Relaxed crystal structures

K2LiGaAs2 (Cmce), relaxed in r2SCAN+rVV10:
{"group": "Cmce", "cell": {"a": 12.388, "b": 15.153, "c": 6.198}, "sites": [["K", "8e", 0.25, 0.1739, 0.25], ["K", "8f", 0, 0.1725, 0.7193], ["Li", "8d", 0.3801, 0, 0], ["Ga", "8d", 0.1319, 0, 0], ["As", "8e", 0.25, 0.406, 0.25], ["As", "8f", 0, 0.0933, 0.2128]]}

K2LiGaAs2 (Ibam), relaxed in r2SCAN+rVV10:
{"group": "Ibam", "cell": {"a": 6.258, "b": 14.893, "c": 6.316}, "sites": [["K", "8j", 0.2343, 0.1717, 0], ["Li", "4a", 0, 0, 0.25], ["Ga", "4b", 0.5, 0, 0.25], ["As", "8j", 0.226, 0.407, 0]]}
